Relaxed structures: Fm-3m ErAs(100) on I4/mmm Ca4Bi2O(001)

5 cells of ErAs(100) on 4 of Ca4Bi2O(001), with [031] along [010]; the film is strained by +4.1% and +4.1% in the plane and −1.0% along its normal. The learned potential PET-MAD placed the film on the substrate, for up to three pairs of terminations. DFT then relaxed up to 6 Å on each side of the interface, with the rest of the substrate held and the rest of the film rigid, and the same atoms of each slab alone.

The interface (25 As, 24 Bi, 48 Ca, 25 Er and 12 O atoms), relaxed in r2SCAN+rVV10:
134
Lattice="9.4436 0 0 0 9.4436 0 0 0 50.4" pbc="T T F"
Ca 4.719 0 7.082
Ca 9.441 0 7.082
Ca 4.719 4.722 7.082
Ca 9.441 4.722 7.082
Bi 2.355 2.361 7.226
Bi 7.077 2.361 7.226
Bi 2.355 7.083 7.226
Bi 7.077 7.083 7.226
O 4.721 4.72 9.544
O 9.442 4.72 9.544
O 4.721 9.442 9.544
O 9.442 9.442 9.544
Ca 2.358 -0.001 9.607
Ca 7.08 -0.001 9.607
Ca 0 2.36 9.608
Ca 4.721 2.36 9.608
Ca 2.358 4.721 9.607
Ca 7.08 4.721 9.607
Ca 0 7.082 9.608
Ca 4.721 7.082 9.608
Bi 2.361 2.361 11.927
Bi 7.083 2.361 11.927
Bi 2.361 7.083 11.927
Bi 7.083 7.083 11.927
Ca 0 0 12.298
Ca 4.722 0 12.298
Ca 0 4.722 12.298
Ca 4.722 4.722 12.298
Ca 2.361 2.361 15.156
Ca 7.083 2.361 15.156
Ca 2.361 7.083 15.156
Ca 7.083 7.083 15.156
Bi 0 0 15.527
Bi 4.722 0 15.527
Bi 0 4.722 15.527
Bi 4.722 4.722 15.527
Ca 2.361 0 17.843
Ca 7.083 0 17.843
Ca 0 2.361 17.843
O 2.361 2.361 17.843
Ca 4.722 2.361 17.843
O 7.083 2.361 17.843
Ca 2.361 4.722 17.843
Ca 7.083 4.722 17.843
Ca 0 7.083 17.843
O 2.361 7.083 17.843
Ca 4.722 7.083 17.843
O 7.083 7.083 17.843
Bi 0 0 20.16
Bi 4.722 0 20.16
Bi 0 4.722 20.16
Bi 4.722 4.722 20.16
Ca 2.361 2.361 20.531
Ca 7.083 2.361 20.531
Ca 2.361 7.083 20.531
Ca 7.083 7.083 20.531
Ca 0 0 23.389
Ca 4.722 0 23.389
Ca 0 4.722 23.389
Ca 4.722 4.722 23.389
Bi 2.361 2.361 23.76
Bi 7.083 2.361 23.76
Bi 2.361 7.083 23.76
Bi 7.083 7.083 23.76
O 0.002 0.016 25.994
Ca 2.361 0.017 26.075
O 4.743 0.005 26.098
Ca 4.714 2.339 26.072
Ca 9.44 2.368 26.058
Ca 2.333 4.748 26.1
Ca 7.092 4.73 26.085
O 9.434 4.731 26.076
Ca 0.02 7.106 26.081
Ca 4.722 7.093 26.107
Ca 7.108 9.432 26.054
O 4.717 4.708 26.202
Bi 7.079 2.312 28.407
Bi 2.393 7.192 28.412
Bi 2.282 2.407 28.453
Bi 7.138 7.06 28.46
Ca 4.653 4.564 28.629
Ca 4.874 9.404 28.732
Ca 0.05 0.106 28.775
Ca 9.323 4.755 28.769
As 0.305 0.661 31.709
Er 6.961 1.819 31.722
As 4.245 2.802 31.707
As 8.028 4.555 31.703
As 5.861 8.445 31.722
Er 1.452 3.52 31.849
As 2.226 6.302 31.839
Er 8.792 7.316 31.822
Er 3.047 9.111 31.869
Er 5.082 5.599 31.989
Er 0.323 0.763 34.59
As 6.976 1.735 34.583
Er 4.159 2.655 34.585
As 1.318 3.553 34.62
Er 7.945 4.532 34.588
Er 2.209 6.419 34.645
As 8.816 7.378 34.602
Er 6.011 8.385 34.59
As 3.149 9.273 34.612
As 5.106 5.521 34.661
As 0.351 0.77 37.439
Er 6.962 1.715 37.439
As 4.129 2.659 37.439
Er 1.296 3.603 37.439
As 7.906 4.548 37.439
Er 5.073 5.492 37.439
As 2.24 6.437 37.439
Er 8.851 7.381 37.439
As 6.017 8.325 37.439
Er 3.184 9.27 37.439
Er 0.352 0.773 40.338
As 6.96 1.716 40.302
Er 4.13 2.662 40.338
As 1.293 3.605 40.302
Er 7.907 4.55 40.338
As 5.071 5.494 40.302
Er 2.241 6.439 40.338
As 8.848 7.383 40.302
Er 6.018 8.328 40.338
As 3.182 9.271 40.302
Er 6.96 1.718 43.101
Er 1.293 3.607 43.101
Er 5.071 5.496 43.101
Er 8.848 7.385 43.101
Er 3.182 9.273 43.101
As 0.352 0.774 43.243
As 4.13 2.663 43.243
As 7.907 4.551 43.243
As 2.241 6.44 43.243
As 6.018 8.329 43.243

The strained slab of Fm-3m ErAs(100) alone (25 As and 25 Er atoms), relaxed in r2SCAN+rVV10:
50
Lattice="9.4436 0 0 0 9.4436 0 0 0 25.6" pbc="T T F"
As 0.362 0.794 7.079
As 4.139 2.683 7.079
As 7.917 4.571 7.079
As 2.251 6.46 7.079
As 6.028 8.349 7.079
Er 6.972 1.738 7.239
Er 1.306 3.627 7.239
Er 5.083 5.516 7.239
Er 8.861 7.405 7.239
Er 3.194 9.293 7.239
Er 0.362 0.794 9.949
Er 4.139 2.683 9.949
Er 7.917 4.571 9.949
Er 2.25 6.46 9.949
Er 6.028 8.349 9.949
As 6.972 1.738 9.982
As 1.306 3.627 9.982
As 5.083 5.516 9.982
As 8.861 7.405 9.982
As 3.195 9.293 9.982
As 0.362 0.794 12.799
Er 6.972 1.738 12.799
As 4.139 2.682 12.799
Er 1.306 3.627 12.799
As 7.917 4.571 12.799
Er 5.084 5.516 12.799
As 2.251 6.46 12.799
Er 8.861 7.404 12.799
As 6.028 8.349 12.799
Er 3.195 9.293 12.799
Er 0.363 0.796 15.698
As 6.97 1.74 15.662
Er 4.14 2.685 15.698
As 1.304 3.628 15.662
Er 7.918 4.573 15.698
As 5.081 5.517 15.662
Er 2.251 6.462 15.698
As 8.859 7.406 15.662
Er 6.029 8.351 15.698
As 3.193 9.294 15.662
Er 6.97 1.742 18.462
Er 1.304 3.63 18.462
Er 5.081 5.519 18.462
Er 8.859 7.408 18.462
Er 3.193 9.296 18.462
As 0.363 0.797 18.604
As 4.14 2.686 18.604
As 7.918 4.574 18.604
As 2.251 6.463 18.604
As 6.029 8.352 18.604
